Relaxed structures from a DFT study of TiCl4 adsorbed on hydroxylated α-Al2O3(1-102), with 4.1 terminal OH and 4.1 bridging OH per nm²

They can include metastable forms and reference structures, such as a clean host or a free molecule. Learned potentials proposed many of the starting structures, and made any amorphous part.

A slab (Al60Cl4H20O100Ti), relaxed in r2SCAN+rVV10 with the first 65 atoms held:
185
Lattice="10.7983 0 0 0.6738 11.2722 0 0 0 34" pbc="T T F"
H 9.309 0.597 5
H 5.128 2.852 5.002
H 0.938 5.106 5
H 7.551 7.364 5.001
H 3.372 9.616 5.002
O 9.184 0.006 5.743
O 5 2.26 5.744
O 0.815 4.515 5.743
O 7.428 6.771 5.744
O 3.245 9.024 5.744
H 6.199 1.309 6.363
H 2.016 3.564 6.362
H 8.631 5.818 6.363
H 4.444 8.073 6.362
H 11.059 10.328 6.363
O 6.59 0.655 7.027
O 2.405 2.909 7.026
O 9.019 5.164 7.027
O 4.834 7.418 7.027
O 0.65 9.673 7.026
O 1.938 0.255 7.116
O 8.552 2.51 7.116
O 4.368 4.764 7.116
O 10.981 7.018 7.116
O 6.796 9.273 7.116
Al 8.48 0.653 7.254
Al 4.296 2.907 7.255
Al 10.91 5.162 7.255
Al 6.725 7.416 7.255
Al 2.541 9.671 7.255
Al 1.013 1.689 7.575
Al 7.627 3.944 7.575
Al 3.443 6.198 7.575
Al 10.056 8.452 7.575
Al 5.872 10.707 7.576
O 10.252 0.896 8.113
O 4.387 1.123 8.067
O 6.068 3.151 8.114
O 0.202 3.378 8.067
O 1.883 5.405 8.114
O 6.816 5.633 8.067
O 8.497 7.659 8.114
O 2.631 7.887 8.067
O 4.312 9.914 8.114
O 9.245 10.141 8.067
Al 2.867 0.288 8.807
Al 9.481 2.543 8.807
Al 5.297 4.797 8.807
Al 1.112 7.052 8.807
Al 7.726 9.306 8.807
Al 6.195 1.466 8.877
Al 2.01 3.721 8.877
Al 8.624 5.976 8.878
Al 4.439 8.23 8.877
Al 11.053 10.484 8.877
O 7.992 1.322 9.22
O 1.819 1.793 9.235
O 3.807 3.576 9.22
O 8.433 4.047 9.235
O 10.421 5.831 9.22
O 4.249 6.301 9.235
O 6.236 8.085 9.22
O 10.862 8.556 9.235
O 2.051 10.34 9.22
O 6.678 10.811 9.236
O 10.095 2.149 10.536
O 5.912 4.402 10.537
O 1.726 6.664 10.534
O 8.336 8.924 10.542
O 4.156 11.171 10.537
O 5.494 1.715 10.559
O 1.309 3.977 10.553
O 7.92 6.24 10.557
O 3.739 8.487 10.557
O 10.349 10.737 10.559
Al 8.588 0.921 10.906
Al 1.109 2.057 10.93
Al 4.405 3.174 10.898
Al 7.721 4.312 10.932
Al 11.015 5.434 10.899
Al 3.534 6.568 10.928
Al 6.833 7.7 10.905
Al 10.143 8.828 10.929
Al 2.65 9.944 10.904
Al 5.962 11.075 10.926
O 1.234 0.347 11.618
O 2.919 2.344 11.623
O 7.839 2.594 11.612
O 9.524 4.602 11.614
O 3.665 4.852 11.605
O 5.343 6.858 11.626
O 10.273 7.118 11.606
O 1.157 9.115 11.634
O 6.093 9.375 11.632
O 7.096 0.095 11.652
Al 3.035 0.64 12.321
Al 6.359 1.761 12.345
Al 9.661 2.888 12.301
Al 2.166 4.028 12.328
Al 5.466 5.144 12.306
Al 8.78 6.295 12.328
Al 1.28 7.4 12.31
Al 4.597 8.53 12.342
Al 11.215 10.787 12.346
Al 7.894 9.66 12.351
O 4.85 0.542 12.704
O 9.443 0.965 12.687
O 0.674 2.789 12.689
O 5.274 3.214 12.692
O 7.272 5.058 12.69
O 1.076 5.485 12.675
O 3.088 7.297 12.695
O 7.692 7.758 12.698
O 9.705 9.558 12.717
O 3.52 9.993 12.684
O 2.387 0.901 14.033
O 8.94 3.171 13.953
O 2.766 3.632 13.999
O 4.742 5.394 13.997
O 9.377 5.889 13.996
O 0.563 7.662 14.008
O 5.195 8.129 14.01
O 1.031 10.398 14.022
O 6.938 1.33 14.077
O 7.205 9.947 14.099
Al 5.411 0.124 14.407
Al 8.782 1.22 14.399
Al 1.312 2.389 14.42
Al 4.539 3.47 14.356
Al 7.92 4.682 14.402
Al 0.359 5.741 14.355
Al 3.692 6.901 14.422
Al 6.981 8.009 14.388
Al 10.299 9.137 14.439
Al 2.858 10.271 14.378
O 10.597 1.548 15.113
O 0.483 4.06 15.106
O 7.118 6.312 15.108
O 2.934 8.555 15.101
O 4.748 1.802 15.175
O 6.377 3.857 15.159
O 2.16 6.078 15.17
O 8.794 8.301 15.194
O 4.653 10.571 15.199
O 9.559 10.801 15.151
Al 9.721 3.238 15.633
Al 5.572 5.524 15.642
Al 1.38 7.769 15.681
Al 3.164 1.017 15.838
Al 6.612 2.134 15.811
Al 8.066 9.933 15.838
Al 11.392 11.036 15.838
Al 2.214 4.307 15.975
Al 8.856 6.522 16.022
Al 4.66 8.754 16.003
O 8.407 2.022 16.113
O 2.169 2.472 16.086
O 8.81 4.681 16.087
O 4.609 6.912 16.091
O 11.248 9.207 16.113
O 4.146 4.286 16.206
O 10.749 6.564 16.244
O 6.54 8.765 16.237
O 2.419 11.022 16.187
O 6.384 0.176 16.351
H 4.387 3.644 16.894
H 11.148 5.901 16.897
H 6.915 8.075 16.889
H 2.808 10.333 16.859
H 9.356 1.123 17.161
O 3.749 9.258 17.45
O 10.134 0.553 17.462
O 1.547 4.951 17.494
O 7.942 6.966 17.485
O 6.135 2.409 17.565
Cl 3.814 0.986 18.072
H 6.798 2.911 18.054
Cl 8.653 9.896 18.073
H 10.433 11.209 18.111
Ti 6.187 0.435 18.231
H 1.457 4.393 18.266
H 8.347 7.26 18.301
H 4.171 9.479 18.284
Cl 7.612 1.368 19.727
Cl 6.013 10.206 19.712

A slab (Al60Cl4H20O100Ti), relaxed in r2SCAN+rVV10 with the first 65 atoms held:
185
Lattice="10.7983 0 0 0.6738 11.2722 0 0 0 34" pbc="T T F"
H 9.309 0.597 5
H 5.128 2.852 5.002
H 0.938 5.106 5
H 7.551 7.364 5.001
H 3.372 9.616 5.002
O 9.184 0.006 5.743
O 5 2.26 5.744
O 0.815 4.515 5.743
O 7.428 6.771 5.744
O 3.245 9.024 5.744
H 6.199 1.309 6.363
H 2.016 3.564 6.362
H 8.631 5.818 6.363
H 4.444 8.073 6.362
H 11.059 10.328 6.363
O 6.59 0.655 7.027
O 2.405 2.909 7.026
O 9.019 5.164 7.027
O 4.834 7.418 7.027
O 0.65 9.673 7.026
O 1.938 0.255 7.116
O 8.552 2.51 7.116
O 4.368 4.764 7.116
O 10.981 7.018 7.116
O 6.796 9.273 7.116
Al 8.48 0.653 7.254
Al 4.296 2.907 7.255
Al 10.91 5.162 7.255
Al 6.725 7.416 7.255
Al 2.541 9.671 7.255
Al 1.013 1.689 7.575
Al 7.627 3.944 7.575
Al 3.443 6.198 7.575
Al 10.056 8.452 7.575
Al 5.872 10.707 7.576
O 10.252 0.896 8.113
O 4.387 1.123 8.067
O 6.068 3.151 8.114
O 0.202 3.378 8.067
O 1.883 5.405 8.114
O 6.816 5.633 8.067
O 8.497 7.659 8.114
O 2.631 7.887 8.067
O 4.312 9.914 8.114
O 9.245 10.141 8.067
Al 2.867 0.288 8.807
Al 9.481 2.543 8.807
Al 5.297 4.797 8.807
Al 1.112 7.052 8.807
Al 7.726 9.306 8.807
Al 6.195 1.466 8.877
Al 2.01 3.721 8.877
Al 8.624 5.976 8.878
Al 4.439 8.23 8.877
Al 11.053 10.484 8.877
O 7.992 1.322 9.22
O 1.819 1.793 9.235
O 3.807 3.576 9.22
O 8.433 4.047 9.235
O 10.421 5.831 9.22
O 4.249 6.301 9.235
O 6.236 8.085 9.22
O 10.862 8.556 9.235
O 2.051 10.34 9.22
O 6.678 10.811 9.236
O 10.095 2.152 10.533
O 5.912 4.402 10.538
O 1.727 6.665 10.533
O 8.334 8.924 10.543
O 4.157 11.171 10.538
O 5.495 1.715 10.56
O 1.31 3.979 10.553
O 7.92 6.238 10.559
O 3.74 8.487 10.558
O 10.348 10.736 10.556
Al 8.589 0.919 10.901
Al 1.109 2.057 10.928
Al 4.405 3.173 10.898
Al 7.721 4.313 10.932
Al 11.016 5.437 10.9
Al 3.534 6.569 10.928
Al 6.832 7.699 10.906
Al 10.141 8.828 10.929
Al 2.651 9.943 10.904
Al 5.963 11.074 10.927
O 1.234 0.347 11.614
O 2.919 2.343 11.624
O 7.84 2.595 11.615
O 9.524 4.602 11.619
O 3.667 4.852 11.606
O 5.343 6.857 11.627
O 10.271 7.118 11.607
O 1.157 9.113 11.629
O 6.092 9.375 11.633
O 7.096 0.096 11.656
Al 3.034 0.635 12.323
Al 6.359 1.76 12.348
Al 9.66 2.89 12.297
Al 2.165 4.031 12.324
Al 5.468 5.145 12.306
Al 8.779 6.295 12.332
Al 1.28 7.404 12.311
Al 4.595 8.532 12.347
Al 11.219 10.781 12.342
Al 7.894 9.658 12.353
O 4.852 0.543 12.708
O 9.447 0.964 12.667
O 0.671 2.792 12.685
O 5.277 3.213 12.694
O 7.273 5.054 12.696
O 1.077 5.489 12.673
O 3.089 7.297 12.695
O 7.691 7.755 12.7
O 9.703 9.56 12.714
O 3.515 9.994 12.689
O 2.381 0.9 14.031
O 8.928 3.153 13.969
O 2.767 3.633 13.992
O 4.748 5.389 14.001
O 9.378 5.884 14
O 0.564 7.668 14.011
O 5.195 8.126 14.012
O 1.013 10.398 14.018
O 6.948 1.338 14.089
O 7.2 9.946 14.097
Al 5.402 0.109 14.408
Al 8.8 1.204 14.357
Al 1.315 2.384 14.41
Al 4.534 3.472 14.352
Al 7.918 4.677 14.41
Al 0.366 5.758 14.352
Al 3.691 6.902 14.424
Al 6.984 8.008 14.393
Al 10.315 9.168 14.447
Al 2.821 10.276 14.384
O 10.578 1.57 15.091
O 0.499 4.073 15.088
O 7.122 6.304 15.115
O 2.929 8.556 15.1
O 9.544 10.816 15.146
O 4.737 1.802 15.171
O 6.384 3.843 15.176
O 2.164 6.081 15.171
O 8.796 8.307 15.193
O 4.643 10.571 15.204
Al 9.77 3.252 15.616
Al 5.572 5.522 15.648
Al 1.376 7.78 15.689
Al 3.151 1.01 15.842
Al 6.553 2.105 15.813
Al 8.064 9.938 15.84
Al 2.215 4.309 15.968
Al 8.864 6.522 16.021
Al 4.651 8.757 16.002
Al 11.349 11.07 15.965
O 2.165 2.474 16.077
O 8.824 4.666 16.088
O 4.609 6.911 16.092
O 11.241 9.215 16.122
O 8.409 2.018 16.154
O 4.144 4.285 16.206
O 10.753 6.563 16.244
O 6.535 8.765 16.235
O 2.408 11.024 16.188
O 6.378 0.186 16.34
H 8.926 1.395 16.841
H 4.375 3.644 16.899
H 0.358 5.898 16.895
H 6.91 8.08 16.889
H 2.796 10.337 16.86
O 10.073 0.667 17.419
O 3.735 9.25 17.447
O 1.538 4.942 17.488
O 7.955 6.964 17.486
O 6.134 2.382 17.571
Cl 3.801 0.974 18.074
H 6.768 2.905 18.075
Cl 8.626 9.92 18.07
H 9.847 0.185 18.216
H 1.425 4.366 18.244
Ti 6.169 0.393 18.254
H 8.366 7.269 18.295
H 4.15 9.459 18.288
Cl 5.971 10.15 19.701
Cl 7.506 1.344 19.799

A slab (Al60Cl4H20O100Ti), relaxed in r2SCAN+rVV10 with the first 65 atoms held:
185
Lattice="10.7983 0 0 0.6738 11.2722 0 0 0 34" pbc="T T F"
H 9.309 0.597 5
H 5.128 2.852 5.002
H 0.938 5.106 5
H 7.551 7.364 5.001
H 3.372 9.616 5.002
O 9.184 0.006 5.743
O 5 2.26 5.744
O 0.815 4.515 5.743
O 7.428 6.771 5.744
O 3.245 9.024 5.744
H 6.199 1.309 6.363
H 2.016 3.564 6.362
H 8.631 5.818 6.363
H 4.444 8.073 6.362
H 11.059 10.328 6.363
O 6.59 0.655 7.027
O 2.405 2.909 7.026
O 9.019 5.164 7.027
O 4.834 7.418 7.027
O 0.65 9.673 7.026
O 1.938 0.255 7.116
O 8.552 2.51 7.116
O 4.368 4.764 7.116
O 10.981 7.018 7.116
O 6.796 9.273 7.116
Al 8.48 0.653 7.254
Al 4.296 2.907 7.255
Al 10.91 5.162 7.255
Al 6.725 7.416 7.255
Al 2.541 9.671 7.255
Al 1.013 1.689 7.575
Al 7.627 3.944 7.575
Al 3.443 6.198 7.575
Al 10.056 8.452 7.575
Al 5.872 10.707 7.576
O 10.252 0.896 8.113
O 4.387 1.123 8.067
O 6.068 3.151 8.114
O 0.202 3.378 8.067
O 1.883 5.405 8.114
O 6.816 5.633 8.067
O 8.497 7.659 8.114
O 2.631 7.887 8.067
O 4.312 9.914 8.114
O 9.245 10.141 8.067
Al 2.867 0.288 8.807
Al 9.481 2.543 8.807
Al 5.297 4.797 8.807
Al 1.112 7.052 8.807
Al 7.726 9.306 8.807
Al 6.195 1.466 8.877
Al 2.01 3.721 8.877
Al 8.624 5.976 8.878
Al 4.439 8.23 8.877
Al 11.053 10.484 8.877
O 7.992 1.322 9.22
O 1.819 1.793 9.235
O 3.807 3.576 9.22
O 8.433 4.047 9.235
O 10.421 5.831 9.22
O 4.249 6.301 9.235
O 6.236 8.085 9.22
O 10.862 8.556 9.235
O 2.051 10.34 9.22
O 6.678 10.811 9.236
O 10.094 2.154 10.535
O 5.913 4.408 10.536
O 1.73 6.667 10.535
O 8.335 8.921 10.54
O 4.155 11.169 10.541
O 5.493 1.715 10.558
O 1.309 3.977 10.552
O 7.921 6.235 10.558
O 3.739 8.486 10.56
O 10.348 10.739 10.555
Al 8.582 0.922 10.902
Al 1.109 2.057 10.929
Al 4.407 3.171 10.899
Al 7.718 4.309 10.93
Al 11.017 5.432 10.898
Al 3.538 6.571 10.927
Al 6.833 7.698 10.904
Al 10.143 8.827 10.928
Al 2.652 9.948 10.904
Al 5.961 11.08 10.931
O 7.094 0.096 11.646
O 1.234 0.348 11.615
O 2.916 2.344 11.626
O 7.835 2.597 11.618
O 9.525 4.602 11.628
O 3.664 4.858 11.603
O 5.343 6.864 11.634
O 10.274 7.113 11.607
O 1.157 9.113 11.624
O 6.092 9.372 11.628
Al 3.037 0.639 12.335
Al 9.657 2.883 12.301
Al 2.173 4.022 12.327
Al 5.464 5.144 12.305
Al 8.78 6.287 12.327
Al 1.284 7.406 12.301
Al 4.599 8.538 12.347
Al 7.895 9.663 12.337
Al 11.215 10.79 12.336
Al 6.351 1.759 12.365
O 4.851 0.538 12.713
O 9.438 0.967 12.672
O 0.666 2.793 12.69
O 5.266 3.22 12.681
O 7.276 5.061 12.698
O 1.085 5.486 12.667
O 3.094 7.31 12.711
O 7.695 7.745 12.691
O 9.704 9.557 12.703
O 3.51 9.99 12.694
O 2.352 0.904 14.035
O 8.922 3.146 13.975
O 2.769 3.635 13.998
O 4.752 5.416 13.988
O 9.384 5.892 14.012
O 0.569 7.664 13.999
O 5.217 8.15 14.036
O 1.009 10.391 14.008
O 6.93 1.333 14.088
O 7.216 9.932 14.065
Al 0.397 5.731 14.34
Al 5.437 0.131 14.445
Al 8.746 1.219 14.36
Al 1.297 2.395 14.422
Al 4.549 3.471 14.361
Al 7.879 4.628 14.405
Al 3.682 6.878 14.431
Al 7.026 8.022 14.38
Al 10.325 9.175 14.424
Al 2.813 10.28 14.384
O 10.547 1.575 15.111
O 6.365 3.837 15.113
O 0.492 4.066 15.097
O 9.545 10.818 15.127
O 4.711 1.799 15.153
O 2.165 6.079 15.165
O 7.121 6.329 15.158
O 8.802 8.29 15.166
O 2.941 8.564 15.156
O 4.613 10.577 15.173
Al 9.752 3.243 15.633
Al 5.556 5.499 15.656
Al 1.365 7.774 15.663
Al 3.152 1.033 15.826
Al 8.072 9.956 15.814
Al 8.922 6.49 15.859
Al 4.755 8.754 15.85
Al 6.471 2.112 15.995
Al 2.263 4.294 15.99
Al 11.289 11.088 15.965
O 2.149 2.473 16.089
O 8.813 4.669 16.069
O 4.621 6.927 16.097
O 11.244 9.213 16.11
O 8.351 2.018 16.183
O 4.16 4.287 16.189
O 10.762 6.559 16.235
O 2.362 11.045 16.167
O 6.305 0.147 16.303
O 6.55 8.933 16.326
H 8.823 1.41 16.869
H 4.618 3.674 16.877
H 0.381 5.884 16.88
H 2.649 10.477 16.903
H 7.379 7.533 17.368
O 10.063 0.632 17.451
O 5.888 2.933 17.451
O 1.542 4.974 17.476
O 8.13 6.913 17.536
O 4.325 9.392 17.514
Ti 6.176 10.347 17.903
Cl 3.763 0.829 18.017
Cl 8.736 9.753 17.983
H 9.785 0.118 18.211
H 8.657 7.401 18.187
H 4.283 8.696 18.184
H 5.828 2.456 18.285
H 1.438 4.425 18.255
Cl 6.331 0.489 19.526
Cl 6.15 8.659 19.509
